Relaxed structures from a DFT study of gaseous V(O)Me3; name: trimethyloxovanadium

They can include metastable forms and fragments. An ion may have rearranged or come apart. Learned potentials proposed many of the starting structures.

The neutral form of V(O)Me3 (3 C, 9 H, 1 O and 1 V atoms, singlet), relaxed in ωB97X-D3(BJ):
14
pbc="F F F"
V -0.276 -0.386 -0.094
O -1.161 -1.623 -0.397
C -0.612 0.151 1.805
H -1.675 0.406 1.94
H 0.017 1.028 2.036
H -0.357 -0.681 2.482
C 1.633 -0.921 -0.37
H 1.893 -1.75 0.31
H 1.785 -1.254 -1.409
H 2.274 -0.048 -0.158
C -0.809 1.069 -1.363
H -0.189 1.958 -1.153
H -0.649 0.738 -2.402
H -1.875 1.315 -1.228

The cation of V(O)Me3 (3 C, 9 H, 1 O and 1 V atoms, charge +1, doublet), relaxed in ωB97X-D3(BJ):
14
pbc="F F F"
V -0.973 -0.368 -0.31
O -1.446 -1.688 -0.921
C 0.313 -0.132 1.613
H -0.642 -0.713 1.732
H 0.095 0.951 1.539
H 0.764 -0.283 2.604
C 1.257 -0.647 0.515
H 1.459 -1.723 0.611
H 0.965 -0.466 -0.564
H 2.207 -0.094 0.546
C -0.956 1.069 -1.675
H -0.164 1.815 -1.492
H -0.932 0.739 -2.723
H -1.947 1.538 -1.475

The anion of V(O)Me3 (3 C, 9 H, 1 O and 1 V atoms, charge -1, doublet), relaxed in ωB97X-D3(BJ):
14
pbc="F F F"
V -0.364 -0.637 -0.069
O -1.373 -1.778 -0.551
C -0.697 0.192 1.847
H -1.768 0.422 2.002
H -0.131 1.137 1.967
H -0.385 -0.494 2.662
C 1.692 -0.936 -0.467
H 2.143 -1.687 0.215
H 1.851 -1.294 -1.502
H 2.256 0.009 -0.348
C -0.766 1.019 -1.279
H -0.072 1.823 -0.96
H -0.587 0.825 -2.354
H -1.799 1.399 -1.163
